Relaxed point defects in InSbS3 (Pnma)

Each is one defect in a periodic cell, named by the atoms that it adds and removes. Nearby atoms may have rearranged, and its site needn't be the most stable one. Unless it was free, the lattice is the bulk crystal's, which may come from another functional.

One S vacancy (In12S35Sb12, charge +1, atomic moments summing to 0.5 μB), loosely relaxed in r2SCAN+rVV10:
59
Lattice="9.3254 -3.824 0 0 -11.4719 0 0 0 -13.2766" pbc="T T T"
S 6.227 -10.54 -13.072
S 6.085 -6.826 -13.023
S 6.215 -2.876 -13.025
In 1.486 -10.548 -12.855
In 1.499 -6.667 -12.661
In 1.491 -2.865 -12.693
S 0.165 -8.66 -11.686
S 0.066 -4.768 -11.682
S 0.119 -0.901 -11.684
Sb 4.694 -8.379 -11.548
Sb 4.517 -4.656 -11.324
Sb 4.343 -12.29 -11.192
S 3.083 -6.648 -10.608
S 2.952 -2.827 -10.525
S 7.461 -14.336 -9.383
S 7.471 -10.522 -9.404
S 7.463 -6.696 -9.415
Sb 9.004 -12.422 -8.607
Sb 9.01 -8.603 -8.638
Sb 9.004 -4.771 -8.603
S 4.553 -12.389 -8.168
S 4.546 -8.61 -8.179
S 4.589 -4.778 -8.146
In 6.009 -10.495 -7.211
In 6.022 -6.707 -7.231
In 6.005 -2.849 -7.205
S 1.405 -10.538 -6.877
S 1.421 -6.691 -6.855
S 1.408 -2.872 -6.872
S 7.767 -12.416 -6.4
S 7.78 -8.599 -6.412
S 7.775 -4.789 -6.397
In 3.168 -8.637 -6.051
In 3.174 -12.451 -6.02
In 3.163 -4.773 -6.034
S 4.614 -10.541 -5.052
S 4.621 -6.713 -5.043
S 4.62 -2.889 -5.047
Sb 0.174 -10.528 -4.676
Sb 0.174 -2.872 -4.673
Sb 0.197 -6.699 -4.647
S 1.729 -8.62 -3.898
S 1.719 -4.771 -3.873
S 1.707 -0.962 -3.882
S 6.552 -12.459 -2.754
S 6.573 -8.62 -2.802
S 6.488 -4.845 -2.699
Sb 4.931 -6.77 -2.244
Sb 5.02 -10.557 -2.076
Sb 4.954 -2.873 -1.966
S 0.005 -10.516 -1.595
S 0.097 -6.709 -1.513
S 9.316 -6.675 -1.485
In 7.984 -12.415 -0.523
In 7.972 -8.642 -0.544
In 7.971 -4.733 -0.514
S 3.257 -4.736 -0.251
S 3.256 -12.401 -0.233
S 3.21 -8.681 -0.231

One interstitial Zn atom (In12S36Sb12Zn, charge +2), relaxed in r2SCAN+rVV10:
61
Lattice="9.3254 -3.824 0 0 -11.4719 0 0 0 -13.2766" pbc="T T T"
S 6.2 -6.748 -13.071
S 6.201 -2.852 -13.062
S 6.227 -10.549 -12.918
In 1.54 -10.569 -12.773
In 1.584 -6.691 -12.829
In 1.561 -2.794 -12.776
S 0.024 -4.824 -11.758
S 0.026 -8.536 -11.74
S 0.064 -0.952 -11.735
Zn 7.957 -10.495 -11.403
Sb 4.459 -12.406 -11.287
Sb 4.436 -8.596 -11.31
Sb 4.413 -4.772 -11.174
S 2.886 -10.507 -10.552
S 2.864 -6.693 -10.539
S 2.858 -2.874 -10.529
S 7.572 -14.314 -9.336
S 7.567 -6.702 -9.337
S 7.616 -10.517 -9.177
Sb 9.081 -4.771 -8.603
Sb 9.179 -12.498 -8.431
Sb 9.17 -8.511 -8.435
S 4.64 -4.762 -8.18
S 4.663 -12.367 -8.104
S 4.668 -8.627 -8.104
In 6.082 -6.667 -7.188
In 6.087 -2.866 -7.189
In 6.086 -10.496 -7.067
S 1.484 -10.5 -6.822
S 1.443 -6.673 -6.826
S 1.435 -2.905 -6.831
S 7.858 -4.765 -6.38
S 7.845 -12.419 -6.314
S 7.844 -8.596 -6.312
In 3.193 -12.517 -6.055
In 3.182 -8.535 -6.046
In 3.237 -4.794 -6.03
S 4.668 -6.696 -5.055
S 4.664 -2.893 -5.059
S 4.59 -10.535 -4.986
Sb 0.253 -10.525 -4.587
Sb 0.245 -2.877 -4.552
Sb 0.259 -6.686 -4.544
S 1.81 -0.964 -3.873
S 1.808 -8.601 -3.842
S 1.815 -4.774 -3.839
S 6.545 -8.592 -2.856
S 6.555 -12.45 -2.849
S 6.511 -4.791 -2.75
Sb 4.99 -10.528 -2.435
Sb 4.958 -6.688 -2.012
Sb 4.966 -2.892 -2.009
S 0.063 -10.556 -1.553
S 0.027 -6.709 -1.574
S 0.077 -2.851 -1.556
In 7.953 -8.569 -0.667
In 7.937 -12.486 -0.643
In 7.917 -4.792 -0.53
S 3.297 -12.422 -0.252
S 3.24 -8.625 -0.259
S 3.28 -4.753 -0.231

One interstitial Zn atom (In12S36Sb12Zn), loosely relaxed in r2SCAN+rVV10:
61
Lattice="9.3254 -3.824 0 0 -11.4719 0 0 0 -13.2766" pbc="T T T"
S 6.058 -10.502 -13.129
S 5.99 -6.653 -13.13
S 6.114 -2.825 -13.106
In 1.454 -10.395 -12.798
In 1.303 -6.593 -12.784
In 1.286 -2.816 -12.764
Zn 4.217 -7.82 -12.015
S 9.277 -12.37 -11.801
S 9.153 -8.54 -11.798
S 9.264 -4.667 -11.796
Sb 4.212 -12.529 -11.178
Sb 4.181 -4.687 -11.215
S 2.751 -6.582 -10.611
S 2.74 -10.614 -10.488
Sb 5.072 -9.633 -10.48
S 2.585 -2.882 -10.447
S 7.608 -14.275 -9.393
S 7.591 -6.677 -9.406
S 7.735 -10.5 -9.302
Sb 9.123 -4.734 -8.72
Sb 9.244 -12.431 -8.557
Sb 9.218 -8.546 -8.63
S 4.76 -12.36 -8.184
S 4.769 -8.601 -8.156
S 4.718 -4.746 -8.235
In 6.218 -6.593 -7.214
In 6.16 -2.843 -7.236
In 6.254 -10.509 -7.097
S 1.529 -6.683 -6.872
S 1.538 -2.835 -6.867
S 1.527 -10.508 -6.843
S 7.954 -12.425 -6.372
S 7.957 -8.537 -6.407
S 7.946 -4.733 -6.44
In 3.294 -12.421 -6.088
In 3.276 -4.752 -6.122
In 3.226 -8.609 -6.036
S 4.704 -6.689 -5.17
S 4.686 -10.496 -5.086
S 4.723 -2.868 -5.132
Sb 0.291 -10.515 -4.556
Sb 0.287 -6.65 -4.597
Sb 0.311 -2.836 -4.622
S 1.816 -8.57 -3.858
S 1.86 -4.748 -3.89
S 1.868 -0.937 -3.866
S 6.398 -12.39 -2.809
S 6.312 -8.558 -2.812
S 6.407 -4.738 -2.806
Sb 4.8 -6.626 -2.109
Sb 4.795 -10.493 -2.029
Sb 4.875 -2.821 -2.028
S 9.287 -14.301 -1.634
S 9.212 -10.442 -1.647
S 9.195 -6.647 -1.613
In 7.828 -12.388 -0.628
In 7.75 -8.565 -0.638
In 7.831 -4.686 -0.632
S 3 -8.514 -0.548
S 3.073 -4.67 -0.256
S 3.114 -12.427 -0.228

One interstitial Zn atom (In12S36Sb12Zn, charge +1, atomic moments summing to 0.5 μB), loosely relaxed in r2SCAN+rVV10:
61
Lattice="9.3254 -3.824 0 0 -11.4719 0 0 0 -13.2766" pbc="T T T"
S 6.174 -6.71 -13.061
S 6.166 -2.862 -13.057
In 1.562 -6.686 -12.857
In 1.529 -10.562 -12.775
S 6.267 -10.528 -12.82
In 1.523 -2.794 -12.777
S 0.021 -8.546 -11.776
S 0.009 -4.817 -11.783
S 0.044 -0.935 -11.739
Sb 4.47 -12.407 -11.28
Zn 7.983 -10.501 -11.324
Sb 4.438 -8.59 -11.3
Sb 4.415 -4.773 -11.239
S 2.885 -10.504 -10.554
S 2.848 -6.687 -10.571
S 2.862 -2.864 -10.554
S 7.602 -14.315 -9.341
S 7.603 -6.71 -9.339
S 7.665 -10.527 -9.107
Sb 9.101 -4.771 -8.607
Sb 9.22 -12.512 -8.392
Sb 9.217 -8.508 -8.394
S 4.685 -12.398 -8.154
S 4.679 -8.603 -8.159
S 4.653 -4.765 -8.19
In 6.097 -6.668 -7.211
In 6.109 -2.874 -7.212
In 6.064 -10.494 -7.085
S 1.499 -10.513 -6.83
S 1.469 -6.694 -6.827
S 1.47 -2.891 -6.835
S 7.876 -4.774 -6.386
S 7.876 -12.448 -6.294
S 7.865 -8.572 -6.303
In 3.255 -12.483 -6.049
In 3.246 -8.58 -6.038
In 3.253 -4.796 -6.04
S 4.69 -6.695 -5.072
S 4.698 -2.901 -5.08
S 4.646 -10.54 -5.019
Sb 0.254 -10.528 -4.594
Sb 0.255 -2.88 -4.551
Sb 0.259 -6.696 -4.548
S 1.819 -8.609 -3.858
S 1.825 -4.78 -3.851
S 1.827 -0.969 -3.885
S 6.446 -12.429 -2.799
S 6.437 -8.605 -2.798
S 6.519 -4.787 -2.759
Sb 4.804 -10.526 -2.202
Sb 4.944 -6.678 -2.02
Sb 4.952 -2.886 -2.035
S 0.045 -10.541 -1.558
S 0.015 -6.711 -1.604
S 0.045 -2.862 -1.567
In 7.896 -12.466 -0.66
In 7.904 -8.59 -0.675
In 7.907 -4.784 -0.546
S 3.287 -12.408 -0.27
S 3.246 -8.626 -0.281
S 3.243 -4.752 -0.246

One interstitial Al atom (AlIn12S36Sb12, charge +3), loosely relaxed in r2SCAN+rVV10:
61
Lattice="9.3254 -3.824 0 0 -11.4719 0 0 0 -13.2766" pbc="T T T"
S 6.198 -10.497 -13.108
S 6.18 -2.925 -13.117
In 1.611 -10.395 -12.871
In 1.597 -6.793 -12.868
In 1.627 -2.867 -12.927
S 6.3 -6.718 -12.817
S 0.088 -8.601 -11.78
S 9.321 -8.501 -11.756
S 9.307 -4.856 -11.766
Al 8.052 -6.681 -11.438
Sb 4.398 -4.765 -11.275
Sb 4.384 -12.416 -11.155
Sb 4.416 -8.597 -11.211
S 2.796 -10.53 -10.555
S 2.83 -6.682 -10.574
S 2.813 -2.861 -10.578
S 7.54 -14.348 -9.377
S 7.551 -10.491 -9.378
S 7.604 -6.692 -9.258
Sb 9.048 -12.419 -8.649
Sb 9.158 -4.658 -8.452
Sb 9.172 -8.71 -8.429
S 4.595 -12.408 -8.218
S 4.622 -8.548 -8.156
S 4.631 -4.801 -8.155
In 6.064 -10.522 -7.228
In 6.051 -2.837 -7.228
In 6.051 -6.671 -7.129
S 1.377 -10.565 -6.863
S 1.43 -6.665 -6.865
S 1.4 -2.845 -6.863
S 7.819 -12.415 -6.423
S 7.792 -8.581 -6.356
S 7.792 -4.783 -6.361
In 3.201 -12.441 -6.053
In 3.134 -8.714 -6.117
In 3.129 -4.692 -6.101
S 4.627 -10.53 -5.107
S 4.532 -6.716 -5.063
S 4.631 -2.877 -5.097
Sb 0.199 -10.535 -4.57
Sb 0.212 -6.695 -4.612
Sb 0.216 -2.858 -4.583
S 1.765 -8.614 -3.927
S 1.772 -4.772 -3.887
S 1.776 -0.955 -3.871
S 6.531 -8.613 -2.897
S 6.515 -4.781 -2.906
S 6.507 -12.442 -2.791
Sb 4.927 -6.705 -2.59
Sb 4.957 -10.544 -2.06
Sb 4.945 -2.861 -2.071
S 0.06 -10.505 -1.582
S 0.054 -6.728 -1.587
S 0.001 -2.882 -1.601
In 7.914 -8.673 -0.696
In 7.915 -4.735 -0.71
In 7.894 -12.44 -0.54
S 3.265 -12.385 -0.251
S 3.367 -8.585 -0.268
S 3.244 -4.819 -0.274

One interstitial Al atom (AlIn12S36Sb12, charge +1), loosely relaxed in r2SCAN+rVV10:
61
Lattice="9.3254 -3.824 0 0 -11.4719 0 0 0 -13.2766" pbc="T T T"
S 6.014 -10.487 -13.134
S 5.906 -6.694 -13.114
S 6.098 -2.837 -13.105
In 1.401 -10.42 -12.767
In 1.266 -6.57 -12.781
In 1.276 -2.824 -12.764
Al 4.215 -7.859 -12.09
S 9.27 -12.356 -11.781
S 9.144 -8.538 -11.781
S 9.237 -4.687 -11.788
Sb 4.242 -4.646 -11.264
Sb 4.197 -12.552 -11.235
S 2.861 -6.635 -10.685
S 2.753 -10.618 -10.499
S 2.603 -2.905 -10.461
Sb 5.095 -9.663 -10.448
S 7.611 -14.271 -9.384
S 7.603 -6.673 -9.389
S 7.762 -10.491 -9.269
Sb 9.127 -4.723 -8.693
Sb 9.226 -8.529 -8.583
Sb 9.248 -12.437 -8.535
S 4.765 -12.341 -8.176
S 4.713 -4.747 -8.233
S 4.771 -8.588 -8.149
In 6.223 -6.579 -7.212
In 6.155 -2.833 -7.239
In 6.268 -10.508 -7.082
S 1.54 -6.673 -6.866
S 1.538 -2.826 -6.861
S 1.538 -10.506 -6.839
S 7.962 -12.427 -6.355
S 7.956 -8.526 -6.382
S 7.945 -4.724 -6.43
In 3.302 -12.423 -6.078
In 3.273 -4.735 -6.113
In 3.223 -8.606 -6.026
S 4.705 -6.68 -5.158
S 4.691 -10.489 -5.077
S 4.733 -2.866 -5.122
Sb 0.298 -10.511 -4.572
Sb 0.292 -6.648 -4.607
Sb 0.316 -2.824 -4.619
S 1.821 -8.564 -3.852
S 1.854 -4.741 -3.88
S 1.875 -0.93 -3.857
S 6.404 -12.395 -2.801
S 6.342 -8.565 -2.824
S 6.403 -4.749 -2.794
Sb 4.799 -6.641 -2.216
Sb 4.811 -10.514 -2.107
Sb 4.852 -2.83 -2.032
S 9.292 -14.271 -1.632
S 9.196 -10.45 -1.638
S 9.162 -6.645 -1.596
In 7.863 -4.646 -0.653
In 7.816 -12.384 -0.603
In 7.745 -8.581 -0.629
S 2.974 -8.524 -0.53
S 3.075 -4.666 -0.273
S 3.086 -12.426 -0.247

One interstitial Al atom (AlIn12S36Sb12, charge +2, atomic moments summing to 0.5 μB), loosely relaxed in r2SCAN+rVV10:
61
Lattice="9.3254 -3.824 0 0 -11.4719 0 0 0 -13.2766" pbc="T T T"
S 6.147 -10.511 -13.101
S 6.144 -2.89 -13.101
In 1.6 -2.867 -12.954
In 1.572 -10.395 -12.873
In 1.573 -6.786 -12.864
S 6.314 -6.705 -12.757
S 0.06 -8.589 -11.786
S 9.303 -8.51 -11.782
S 9.292 -4.849 -11.791
Al 8.065 -6.679 -11.395
Sb 4.384 -12.419 -11.25
Sb 4.394 -4.757 -11.253
Sb 4.417 -8.598 -11.2
S 2.799 -10.525 -10.581
S 2.818 -6.676 -10.57
S 2.794 -2.855 -10.61
S 7.584 -14.35 -9.382
S 7.588 -10.498 -9.378
S 7.647 -6.698 -9.212
Sb 9.083 -12.423 -8.647
Sb 9.215 -8.716 -8.412
Sb 9.208 -4.649 -8.42
S 4.617 -12.412 -8.229
S 4.642 -8.574 -8.2
S 4.643 -4.776 -8.195
In 6.086 -10.529 -7.251
In 6.076 -2.836 -7.254
In 6.032 -6.671 -7.139
S 1.425 -10.547 -6.866
S 1.447 -6.675 -6.874
S 1.435 -2.868 -6.864
S 7.85 -12.416 -6.426
S 7.827 -8.604 -6.352
S 7.817 -4.765 -6.365
In 3.222 -12.447 -6.071
In 3.212 -8.66 -6.086
In 3.2 -4.75 -6.07
S 4.658 -10.539 -5.123
S 4.61 -6.72 -5.074
S 4.663 -2.878 -5.116
Sb 0.212 -10.536 -4.582
Sb 0.219 -6.698 -4.63
Sb 0.233 -2.869 -4.589
S 1.778 -8.619 -3.929
S 1.781 -4.78 -3.888
S 1.794 -0.955 -3.884
S 6.418 -4.79 -2.858
S 6.513 -12.436 -2.804
S 6.425 -8.599 -2.849
Sb 4.759 -6.709 -2.297
Sb 4.943 -10.538 -2.099
Sb 4.945 -2.857 -2.088
S 0.024 -10.511 -1.586
S 0.027 -6.718 -1.582
S 9.303 -6.707 -1.625
In 7.863 -8.662 -0.713
In 7.861 -4.747 -0.727
In 7.867 -12.43 -0.552
S 3.225 -12.387 -0.276
S 3.341 -8.577 -0.283
S 3.235 -4.82 -0.281

One interstitial Cl atom (ClIn12S36Sb12, charge -1), relaxed in r2SCAN+rVV10:
61
Lattice="9.3254 -3.824 0 0 -11.4719 0 0 0 -13.2766" pbc="T T T"
S 6.288 -10.549 -13.203
S 6.205 -6.655 -13.122
S 6.208 -2.883 -13.147
In 1.525 -10.509 -12.733
In 1.464 -6.64 -12.682
In 1.47 -2.881 -12.671
S 9.213 -8.585 -11.93
S 0.071 -8.591 -11.77
S 0.063 -0.936 -11.747
Sb 4.608 -12.35 -11.47
Sb 4.633 -8.66 -11.493
Sb 4.609 -4.773 -11.467
S 3.155 -6.823 -10.727
S 3.146 -2.734 -10.698
S 3.03 -10.498 -10.645
Cl 1.631 -4.796 -9.514
S 7.465 -14.336 -9.431
S 7.478 -10.522 -9.332
S 7.477 -6.688 -9.334
Sb 9 -12.406 -8.659
Sb 8.992 -4.794 -8.673
S 4.586 -12.426 -8.187
S 4.599 -8.577 -8.18
S 4.624 -4.763 -8.182
Sb 8.93 -8.6 -8.118
In 5.994 -10.514 -7.183
In 6.004 -6.67 -7.156
In 6.034 -2.86 -7.227
S 1.432 -10.513 -6.913
S 1.327 -6.684 -6.843
S 1.338 -2.889 -6.837
S 7.805 -12.447 -6.413
S 7.816 -4.75 -6.407
In 3.171 -12.442 -6.08
In 3.194 -8.633 -6.068
In 3.122 -4.782 -6.123
S 7.459 -8.598 -5.941
S 4.576 -10.563 -5.061
S 4.519 -6.664 -5.06
S 4.593 -2.905 -5.096
Sb 0.196 -10.529 -4.715
Sb 0.174 -6.717 -4.582
Sb 0.147 -2.862 -4.581
S 1.757 -8.635 -3.926
S 1.705 -4.772 -3.901
S 1.751 -0.949 -3.93
S 6.541 -12.461 -2.857
S 6.464 -8.566 -2.817
S 6.556 -4.785 -2.843
Sb 5.004 -2.873 -2.165
Sb 4.948 -6.666 -2.056
Sb 4.918 -10.546 -2.016
S 0.108 -10.538 -1.574
S 0.158 -6.768 -1.635
S 0.133 -2.802 -1.616
In 8.042 -8.617 -0.821
In 7.994 -12.454 -0.659
In 7.974 -4.778 -0.618
S 3.307 -12.387 -0.356
S 3.339 -8.639 -0.383
S 3.229 -4.762 -0.289

One interstitial Cl atom (ClIn12S36Sb12, charge +1), loosely relaxed in r2SCAN+rVV10:
61
Lattice="9.3254 -3.824 0 0 -11.4719 0 0 0 -13.2766" pbc="T T T"
S 6.173 -10.502 -12.988
S 6.377 -2.851 -13.016
In 1.578 -10.48 -12.721
In 1.409 -6.721 -12.664
Cl 6.713 -6.701 -12.569
In 1.452 -2.89 -12.648
S 0.08 -8.637 -11.687
S 0.175 -0.905 -11.701
S 0.018 -4.813 -11.649
Sb 4.569 -12.428 -11.327
Sb 4.488 -8.606 -11.28
Sb 4.675 -4.837 -10.773
S 3.03 -2.956 -10.584
S 3.019 -10.53 -10.524
S 2.946 -6.651 -10.497
S 7.564 -10.543 -9.372
S 7.646 -6.7 -9.362
S 7.568 -14.372 -9.348
Sb 9.155 -8.642 -8.661
Sb 9.113 -12.448 -8.644
Sb 9.171 -4.771 -8.604
S 4.704 -12.465 -8.164
S 4.74 -8.585 -8.166
S 4.736 -4.834 -8.093
In 6.131 -10.546 -7.186
In 6.267 -6.755 -7.206
In 6.167 -2.846 -7.126
S 1.508 -10.567 -6.852
S 1.52 -6.739 -6.876
S 1.491 -2.864 -6.885
S 7.915 -12.437 -6.388
S 7.938 -8.647 -6.391
S 7.922 -4.785 -6.384
In 3.24 -8.685 -6.117
In 3.167 -4.754 -6.079
In 3.304 -12.454 -6.03
S 4.714 -10.518 -5.063
S 4.721 -6.686 -5.143
S 4.684 -2.948 -5.053
Sb 0.257 -6.754 -4.654
Sb 0.245 -2.877 -4.653
Sb 0.318 -10.55 -4.582
S 1.87 -8.614 -3.9
S 1.76 -4.806 -3.937
S 1.845 -1.003 -3.871
S 6.623 -4.85 -2.789
S 6.443 -12.46 -2.741
S 6.495 -8.576 -2.662
Sb 4.868 -6.669 -2.574
Sb 4.911 -10.559 -1.902
Sb 5.061 -2.967 -1.91
S 9.286 -10.61 -1.584
S 0.158 -10.525 -1.585
S 0.026 -2.907 -1.534
S 2.549 -4.826 -0.743
In 7.972 -12.485 -0.574
In 8.087 -4.751 -0.579
In 7.999 -8.676 -0.545
S 3.327 -12.464 -0.246
S 3.261 -8.57 -0.212
S 4.428 -5.316 -0.121

One interstitial Cl atom (ClIn12S36Sb12, charge +3), relaxed in r2SCAN+rVV10:
61
Lattice="9.3254 -3.824 0 0 -11.4719 0 0 0 -13.2766" pbc="T T T"
S 6.083 -2.826 -13.124
S 5.978 -6.7 -13.012
S 6.027 -10.471 -12.944
In 1.391 -6.542 -12.762
In 1.344 -2.862 -12.679
In 1.482 -10.609 -12.565
S 0.007 -8.598 -11.772
S 9.232 -8.599 -11.711
S 9.243 -4.746 -11.72
Sb 4.338 -4.768 -11.172
Sb 4.347 -12.472 -11.136
Sb 4.414 -8.594 -11.021
S 2.789 -6.703 -10.509
S 2.842 -10.519 -10.36
S 2.765 -2.875 -10.437
S 7.675 -14.369 -9.348
S 7.668 -10.598 -9.285
S 7.736 -6.731 -9.3
Sb 9.298 -12.484 -9.239
Sb 9.266 -8.642 -8.467
Sb 9.263 -4.819 -8.537
S 4.819 -12.468 -8.192
S 4.804 -8.561 -8.232
S 4.804 -4.797 -8.207
In 6.145 -10.494 -7.188
In 6.27 -6.679 -7.185
In 6.215 -2.92 -7.167
S 1.726 -10.565 -6.958
S 1.601 -6.78 -6.812
S 1.58 -2.939 -6.844
S 7.957 -8.665 -6.328
S 8.019 -4.778 -6.345
In 3.415 -12.493 -6.071
In 3.397 -8.617 -6.056
In 3.329 -4.883 -6.093
S 7.717 -12.532 -5.999
S 4.778 -10.545 -5.094
S 4.825 -6.723 -5.091
S 4.725 -2.978 -5.055
Sb 0.642 -10.667 -4.762
Sb 0.43 -6.784 -4.554
Sb 0.366 -2.953 -4.594
S 7.665 -13.13 -4.02
S 2.022 -8.676 -3.82
S 1.926 -4.836 -3.821
S 2.005 -1.077 -3.829
S 6.188 -12.373 -2.761
S 6.451 -4.75 -2.723
S 6.288 -8.604 -2.647
Sb 4.86 -6.62 -2.061
Sb 4.743 -2.976 -2.12
Sb 4.545 -10.227 -1.678
Cl 9.31 -14.318 -1.491
S 9.185 -10.62 -1.506
S 9.242 -6.656 -1.529
In 7.629 -12.345 -0.495
In 7.819 -8.564 -0.546
In 7.707 -4.882 -0.432
S 3.125 -12.431 -0.151
S 3.141 -4.724 -0.183
S 3.127 -8.666 -0.15

One interstitial Cl atom (ClIn12S36Sb12, atomic moments summing to 0.7 μB), relaxed in r2SCAN+rVV10:
61
Lattice="9.3254 -3.824 0 0 -11.4719 0 0 0 -13.2766" pbc="T T T"
S 6.28 -10.536 -13.199
S 6.219 -6.674 -13.146
S 6.209 -2.876 -13.148
In 1.509 -10.503 -12.73
In 1.475 -6.643 -12.7
In 1.476 -2.879 -12.697
S 9.227 -8.583 -11.95
S 0.065 -8.574 -11.768
S 0.06 -0.948 -11.758
Sb 4.585 -12.368 -11.453
Sb 4.62 -8.651 -11.51
Sb 4.61 -4.771 -11.495
S 3.144 -6.789 -10.73
S 3.114 -2.775 -10.698
S 3.019 -10.496 -10.647
S 7.502 -14.341 -9.418
Cl 1.522 -4.847 -9.445
S 7.567 -10.437 -9.3
S 7.557 -6.761 -9.292
Sb 9.047 -12.413 -8.633
Sb 9.043 -4.786 -8.642
S 4.582 -12.438 -8.217
S 4.596 -8.579 -8.191
S 4.612 -4.754 -8.203
Sb 8.92 -8.596 -8.033
In 5.976 -10.538 -7.226
In 5.98 -6.65 -7.185
In 6.039 -2.863 -7.228
S 1.422 -10.517 -6.924
S 1.275 -6.651 -6.816
S 1.296 -2.913 -6.818
S 7.799 -12.441 -6.421
S 7.81 -4.756 -6.412
In 3.181 -12.437 -6.097
In 3.202 -8.645 -6.077
In 3.121 -4.777 -6.12
S 7.485 -8.6 -5.968
S 4.594 -10.563 -5.087
S 4.52 -6.673 -5.084
S 4.577 -2.894 -5.11
Sb 0.184 -10.524 -4.709
Sb 0.174 -6.718 -4.504
Sb 0.164 -2.857 -4.501
S 1.765 -8.636 -3.94
S 1.731 -4.776 -3.875
S 1.76 -0.939 -3.945
S 6.537 -12.456 -2.855
S 6.474 -8.573 -2.852
S 6.545 -4.776 -2.851
Sb 4.955 -6.662 -2.069
Sb 4.995 -2.868 -2.145
Sb 4.93 -10.55 -2.028
S 0.105 -10.533 -1.584
S 0.15 -6.771 -1.639
S 0.13 -2.797 -1.631
In 8.034 -8.614 -0.83
In 7.989 -12.453 -0.653
In 7.971 -4.769 -0.628
S 3.321 -8.632 -0.384
S 3.302 -12.389 -0.347
S 3.246 -4.766 -0.321

One interstitial Cl atom (ClIn12S36Sb12, charge +2, atomic moments summing to 0.7 μB), loosely relaxed in r2SCAN+rVV10:
61
Lattice="9.3254 -3.824 0 0 -11.4719 0 0 0 -13.2766" pbc="T T T"
S 6.278 -2.927 -13.13
S 6.202 -10.523 -13.014
In 1.586 -10.504 -12.719
In 1.411 -6.774 -12.595
Cl 6.626 -6.761 -12.627
In 1.417 -2.865 -12.598
S 0.045 -8.687 -11.676
S 0.127 -0.902 -11.685
S 0.047 -4.835 -11.641
Sb 4.552 -12.452 -11.336
Sb 4.506 -8.641 -11.219
Sb 4.672 -4.819 -10.677
S 3.007 -10.565 -10.511
S 2.965 -6.667 -10.478
S 3.012 -2.953 -10.549
S 7.562 -10.547 -9.364
S 7.633 -6.71 -9.372
S 7.559 -14.371 -9.348
Sb 9.113 -12.452 -8.636
Sb 9.144 -8.648 -8.644
Sb 9.159 -4.773 -8.623
S 4.713 -12.474 -8.15
S 4.732 -8.583 -8.147
S 4.73 -4.828 -8.054
In 6.131 -10.549 -7.176
In 6.279 -6.764 -7.193
In 6.195 -2.836 -7.125
S 1.493 -10.572 -6.853
S 1.513 -6.742 -6.868
S 1.497 -2.863 -6.88
S 7.923 -12.434 -6.379
S 7.934 -8.65 -6.377
S 7.917 -4.798 -6.39
In 3.22 -8.705 -6.112
In 3.137 -4.759 -6.067
In 3.283 -12.44 -6.042
S 4.703 -10.526 -5.056
S 4.698 -6.699 -5.134
S 4.693 -2.94 -5.056
Sb 0.261 -6.762 -4.652
Sb 0.245 -2.87 -4.661
Sb 0.316 -10.55 -4.579
S 1.869 -8.622 -3.891
S 1.753 -4.806 -3.928
S 1.845 -1 -3.867
S 6.534 -12.395 -2.784
S 6.659 -4.838 -2.843
S 6.545 -8.6 -2.706
Sb 4.939 -6.673 -2.621
Sb 5.083 -2.883 -2.186
Sb 4.931 -10.524 -1.925
S 0.149 -10.51 -1.565
S 0.056 -6.778 -1.529
S 0.033 -2.897 -1.513
S 2.581 -4.733 -0.78
In 7.964 -12.486 -0.558
In 8.067 -4.746 -0.577
In 8.021 -8.678 -0.543
S 3.305 -12.473 -0.248
S 3.285 -8.548 -0.17
S 4.394 -5.181 -0.094

One interstitial O atom (In12OS36Sb12, charge -2), loosely relaxed in r2SCAN+rVV10:
61
Lattice="9.3254 -3.824 0 0 -11.4719 0 0 0 -13.2766" pbc="T T T"
S 6.26 -10.511 -13.044
S 6.197 -6.685 -13.02
S 6.186 -2.891 -13.005
In 1.53 -10.454 -12.777
In 1.621 -2.937 -12.791
In 1.595 -6.658 -12.723
S 0.115 -0.964 -11.859
S 0.11 -8.566 -11.744
S 0.144 -4.764 -11.725
Sb 4.413 -12.396 -11.188
Sb 4.41 -8.631 -11.125
Sb 4.812 -4.779 -11.115
S 2.823 -10.523 -10.501
S 2.92 -6.768 -10.487
S 2.922 -2.783 -10.538
O 6.659 -4.786 -10.325
S 7.385 -13.851 -9.473
S 7.39 -7.178 -9.446
Sb 8.406 -4.776 -9.389
S 7.617 -10.504 -9.321
Sb 9.11 -12.381 -8.584
Sb 9.117 -8.633 -8.546
S 4.545 -4.76 -8.191
S 4.635 -12.37 -8.146
S 4.616 -8.636 -8.128
In 6.113 -10.506 -7.153
In 6.059 -6.667 -7.225
In 6.077 -2.869 -7.232
S 1.476 -10.54 -6.861
S 1.467 -2.845 -6.878
S 1.481 -6.706 -6.776
S 7.714 -4.769 -6.596
S 7.883 -12.399 -6.343
S 7.878 -8.616 -6.321
In 3.206 -12.43 -6.049
In 3.186 -8.645 -6.01
In 3.189 -4.757 -6.025
S 4.63 -6.713 -5.076
S 4.66 -2.861 -5.081
S 4.677 -10.531 -5.038
Sb 0.22 -10.547 -4.699
Sb 0.222 -2.843 -4.704
Sb 0.216 -6.699 -4.594
S 1.733 -4.724 -3.868
S 1.777 -0.951 -3.874
S 1.737 -8.66 -3.845
S 6.533 -12.45 -2.72
S 6.556 -8.586 -2.732
S 6.441 -4.781 -2.749
Sb 5.037 -10.516 -1.993
Sb 4.93 -6.699 -1.943
Sb 4.908 -2.893 -1.913
S 0.038 -10.527 -1.561
S 0.049 -2.869 -1.562
S 0.097 -6.714 -1.546
In 7.93 -4.797 -0.614
In 7.972 -12.417 -0.545
In 8.005 -8.622 -0.545
S 3.254 -4.79 -0.405
S 3.292 -12.388 -0.236
S 3.319 -8.612 -0.208
